Relaxed structures: P63mc ZnO(10-10) on C2/c BiVO4(11-1)

4 cells of ZnO(10-10) on 2 of BiVO4(11-1), with [0001] along [101]; the film is strained by −1.6% and −2.2% in the plane and +2.3% along its normal. The learned potential PET-MAD placed the film on the substrate, for up to three pairs of terminations. DFT then relaxed up to 6 Å on each side of the interface, with the rest of the substrate held and the rest of the film rigid, and the same atoms of each slab alone.

The interface (16 Bi, 128 O, 16 V and 64 Zn atoms), relaxed in r2SCAN+rVV10:
224
Lattice="5.1177 0 0 -0.0016 12.6431 0 0 0 53.76" pbc="T T F"
O 0.85 4.453 6.753
O 3.408 10.774 6.753
Bi 5.084 0.012 6.974
Bi 2.524 6.333 6.974
O 4.489 2.168 7.156
O 1.929 8.49 7.156
O 1.833 1.114 7.61
O 4.391 7.436 7.61
V 5.01 3.641 7.822
V 2.45 9.962 7.822
O 3.582 4.681 8.108
O 1.023 11.002 8.108
O 1.437 6.241 8.823
O 3.995 12.562 8.823
V 2.586 0.969 9.11
V 0.026 7.29 9.11
O 0.704 3.413 9.366
O 3.262 9.735 9.366
O 3.255 2.368 9.88
O 0.695 8.69 9.88
O 1.401 0.374 10.142
O 3.959 6.695 10.142
Bi 2.519 4.568 10.212
Bi 5.077 10.89 10.212
Bi 5.099 2.014 11.445
Bi 2.539 8.335 11.445
O 1.248 6.221 11.583
O 3.806 12.543 11.583
O 4.398 4.277 11.796
O 1.838 10.598 11.796
O 1.839 3.327 12.216
O 4.397 9.649 12.216
V 0.003 5.631 12.594
V 2.561 11.953 12.594
O 1.292 0.441 12.873
O 3.85 6.762 12.873
O 3.833 1.874 13.475
O 1.273 8.196 13.475
V 2.562 3.005 13.754
V 0.002 9.327 13.754
O 0.726 5.309 14.133
O 3.284 11.631 14.133
O 3.285 4.359 14.552
O 0.725 10.681 14.552
O 1.291 2.45 14.779
O 3.849 8.772 14.779
Bi 0.003 0.347 14.929
Bi 2.561 6.668 14.929
Bi 0.002 4.034 16.094
Bi 2.56 10.355 16.094
O 3.832 1.93 16.244
O 1.272 8.252 16.244
O 1.838 0.021 16.47
O 4.396 6.343 16.47
O 1.837 5.393 16.89
O 4.395 11.714 16.89
V 2.561 1.375 17.268
V 0.001 7.697 17.268
O 1.29 2.506 17.548
O 3.848 8.828 17.548
O 3.831 3.94 18.149
O 1.271 10.261 18.149
V 2.56 5.071 18.429
V 0 11.393 18.429
O 3.284 1.054 18.807
O 0.724 7.375 18.807
O 0.682 0.133 19.148
O 3.251 6.404 19.272
O 1.317 4.469 19.428
O 3.809 10.839 19.438
Bi 2.592 8.741 19.543
Bi 0.025 2.436 19.621
Bi 2.518 12.385 20.747
O 1.134 10.406 20.774
Bi 0.182 6.148 20.868
O 4.411 8.402 21.033
O 1.903 2.165 21.198
O 4.1 3.898 21.271
O 4.296 0.991 21.501
V 4.976 9.856 21.778
O 2.018 7.323 21.895
V 2.703 3.371 22.112
O 1.614 4.662 22.094
O 3.606 10.856 22.148
O 1.205 12.305 22.846
O 4.518 6.382 22.958
V 4.937 0.725 23.086
V 3.015 7.165 23.281
O 0.589 9.504 23.255
O 0.303 2.204 23.601
O 2.848 3.276 23.932
O 3.258 8.627 24.15
O 3.771 0.096 24.182
Bi 2.015 10.796 24.212
Bi 0.818 4.456 24.298
O 2.428 6.071 24.498
Zn 3.663 2.823 25.773
O 0.899 12.211 25.946
Zn 4.015 9.061 25.971
O 0.797 9.277 26.01
O 0.509 2.98 26.093
Zn 3.595 5.979 26.145
Zn 4.078 12.363 26.091
O 0.402 5.897 26.176
Zn 1.27 1.298 26.789
Zn 1.204 7.576 26.836
O 3.241 1.289 26.898
O 3.347 10.726 26.9
O 3.051 4.321 26.998
O 3.167 7.637 27.024
Zn 1.357 10.729 27.161
Zn 1.113 4.416 27.266
O 0.664 1.251 28.722
Zn 3.808 1.282 28.78
O 0.642 7.596 28.786
Zn 3.82 10.746 28.839
Zn 3.709 4.393 28.864
Zn 3.799 7.59 28.863
O 0.661 10.76 28.936
O 0.538 4.413 29.061
Zn 1.208 2.761 29.847
O 3.169 2.795 29.845
O 3.171 6.008 29.836
Zn 1.208 6.065 29.849
Zn 1.236 9.128 29.843
O 3.203 9.182 29.838
O 3.219 12.344 29.808
Zn 1.248 12.386 29.84
O 0.625 2.844 31.697
Zn 3.775 2.84 31.706
O 0.625 6.005 31.697
Zn 3.775 6.001 31.706
O 0.624 9.166 31.697
Zn 3.774 9.162 31.706
O 0.624 12.327 31.697
Zn 3.774 12.323 31.706
Zn 1.217 1.262 32.693
O 3.186 1.263 32.702
Zn 1.216 4.422 32.693
O 3.186 4.423 32.702
Zn 1.216 7.583 32.693
O 3.185 7.584 32.702
Zn 1.216 10.744 32.693
O 3.185 10.745 32.702
O 0.625 1.264 34.56
Zn 3.775 1.26 34.569
O 0.625 4.425 34.56
Zn 3.775 4.421 34.569
O 0.625 7.585 34.56
Zn 3.774 7.582 34.569
O 0.624 10.746 34.56
Zn 3.774 10.742 34.569
Zn 1.217 2.842 35.556
O 3.186 2.843 35.565
Zn 1.216 6.003 35.556
O 3.185 6.004 35.565
Zn 1.216 9.164 35.556
O 3.185 9.164 35.565
Zn 1.215 12.324 35.556
O 3.185 12.325 35.565
O 0.625 2.844 37.423
Zn 3.775 2.84 37.431
O 0.625 6.005 37.423
Zn 3.775 6.001 37.431
O 0.624 9.166 37.423
Zn 3.774 9.162 37.431
O 0.624 12.327 37.423
Zn 3.774 12.323 37.431
Zn 1.217 1.262 38.419
O 3.186 1.263 38.427
Zn 1.216 4.422 38.419
O 3.186 4.423 38.427
Zn 1.216 7.583 38.419
O 3.185 7.584 38.427
Zn 1.216 10.744 38.419
O 3.185 10.745 38.427
O 0.625 1.264 40.285
Zn 3.775 1.26 40.294
O 0.625 4.425 40.285
Zn 3.775 4.421 40.294
O 0.625 7.585 40.285
Zn 3.774 7.582 40.294
O 0.624 10.746 40.285
Zn 3.774 10.742 40.294
Zn 1.217 2.842 41.281
O 3.186 2.843 41.29
Zn 1.216 6.003 41.281
O 3.185 6.004 41.29
Zn 1.216 9.164 41.281
O 3.185 9.164 41.29
Zn 1.215 12.324 41.281
O 3.185 12.325 41.29
O 0.61 2.846 43.133
O 0.609 6.007 43.133
O 0.609 9.168 43.133
O 0.609 12.329 43.133
Zn 3.756 2.843 43.173
Zn 3.756 6.004 43.173
Zn 3.755 9.165 43.173
Zn 3.755 12.326 43.173
Zn 1.23 1.265 44.079
Zn 1.23 4.426 44.079
Zn 1.23 7.587 44.079
Zn 1.229 10.748 44.079
O 3.184 1.264 44.166
O 3.183 4.425 44.166
O 3.183 7.585 44.166
O 3.183 10.746 44.166
O 0.613 1.27 45.97
O 0.613 4.431 45.97
O 0.613 7.592 45.97
O 0.612 10.752 45.97
Zn 3.783 1.267 46.112
Zn 3.782 4.428 46.112
Zn 3.782 7.589 46.112
Zn 3.781 10.75 46.112
Zn 1.414 2.85 46.665
Zn 1.413 6.011 46.665
Zn 1.413 9.172 46.665
Zn 1.412 12.333 46.665
O 3.215 2.848 47.01
O 3.214 6.008 47.01
O 3.214 9.169 47.01
O 3.214 12.33 47.01

The strained slab of P63mc ZnO(10-10) alone (64 O and 64 Zn atoms), relaxed in r2SCAN+rVV10:
128
Lattice="5.1177 0 0 -0.0016 12.6431 0 0 0 34.56" pbc="T T F"
O 0.654 2.85 6.765
O 0.654 6.01 6.765
O 0.653 9.172 6.766
O 0.653 12.333 6.764
Zn 3.97 2.851 7.109
Zn 3.97 6.011 7.109
Zn 3.969 9.172 7.11
Zn 3.97 12.333 7.109
Zn 1.221 1.269 7.661
Zn 1.22 4.429 7.661
Zn 1.219 7.59 7.663
Zn 1.219 10.752 7.66
O 3.171 1.27 7.804
O 3.17 4.431 7.805
O 3.169 7.591 7.805
O 3.169 10.753 7.804
O 0.624 1.265 9.608
O 0.624 4.425 9.607
O 0.624 7.585 9.608
O 0.623 10.748 9.607
Zn 3.787 1.265 9.695
Zn 3.787 4.426 9.695
Zn 3.786 7.587 9.696
Zn 3.786 10.748 9.695
Zn 1.196 2.845 10.6
O 3.169 2.846 10.641
Zn 1.194 6.005 10.6
O 3.167 6.007 10.642
Zn 1.194 9.166 10.6
O 3.167 9.167 10.642
Zn 1.194 12.327 10.6
O 3.167 12.328 10.641
O 0.625 2.844 12.483
Zn 3.775 2.84 12.492
O 0.624 6.004 12.483
Zn 3.774 6 12.492
O 0.624 9.165 12.483
Zn 3.774 9.161 12.492
O 0.623 12.326 12.483
Zn 3.773 12.322 12.492
Zn 1.216 1.261 13.479
O 3.186 1.262 13.488
Zn 1.216 4.422 13.479
O 3.185 4.423 13.488
Zn 1.216 7.582 13.479
O 3.185 7.583 13.488
Zn 1.215 10.743 13.479
O 3.184 10.744 13.488
O 0.625 1.263 15.346
O 0.624 4.424 15.346
O 0.624 7.585 15.346
O 0.624 10.745 15.346
Zn 3.775 1.259 15.355
Zn 3.774 4.42 15.355
Zn 3.774 7.581 15.355
Zn 3.774 10.742 15.355
Zn 1.216 2.841 16.342
Zn 1.216 6.002 16.342
Zn 1.215 9.163 16.342
Zn 1.215 12.323 16.342
O 3.185 2.842 16.351
O 3.185 6.003 16.351
O 3.185 9.164 16.351
O 3.184 12.324 16.351
O 0.625 2.844 18.209
Zn 3.775 2.84 18.217
O 0.624 6.004 18.209
Zn 3.774 6 18.217
O 0.624 9.165 18.209
Zn 3.774 9.161 18.217
O 0.623 12.326 18.209
Zn 3.773 12.322 18.217
Zn 1.216 1.261 19.205
O 3.186 1.262 19.213
Zn 1.216 4.422 19.205
O 3.185 4.423 19.213
Zn 1.216 7.582 19.205
O 3.185 7.583 19.213
Zn 1.215 10.743 19.205
O 3.184 10.744 19.213
O 0.625 1.263 21.071
Zn 3.775 1.259 21.08
O 0.624 4.424 21.071
Zn 3.774 4.42 21.08
O 0.624 7.585 21.071
Zn 3.774 7.581 21.08
O 0.624 10.745 21.071
Zn 3.774 10.742 21.08
Zn 1.216 2.841 22.067
O 3.185 2.842 22.076
Zn 1.216 6.002 22.067
O 3.185 6.003 22.076
Zn 1.215 9.163 22.067
O 3.185 9.164 22.076
Zn 1.215 12.323 22.067
O 3.184 12.324 22.076
O 0.609 2.846 23.919
O 0.609 6.006 23.919
O 0.609 9.167 23.919
O 0.608 12.328 23.919
Zn 3.756 2.842 23.959
Zn 3.755 6.003 23.959
Zn 3.755 9.164 23.959
Zn 3.755 12.325 23.959
Zn 1.23 1.265 24.865
Zn 1.23 4.425 24.865
Zn 1.229 7.586 24.865
Zn 1.229 10.747 24.865
O 3.183 1.263 24.952
O 3.183 4.424 24.952
O 3.182 7.585 24.952
O 3.182 10.745 24.952
O 0.613 1.269 26.756
O 0.613 4.43 26.756
O 0.612 7.591 26.756
O 0.612 10.752 26.756
Zn 3.782 1.267 26.898
Zn 3.782 4.427 26.898
Zn 3.781 7.588 26.898
Zn 3.781 10.749 26.898
Zn 1.413 2.849 27.451
Zn 1.413 6.01 27.451
Zn 1.412 9.171 27.451
Zn 1.412 12.332 27.451
O 3.214 2.847 27.796
O 3.214 6.008 27.796
O 3.213 9.168 27.796
O 3.213 12.329 27.796
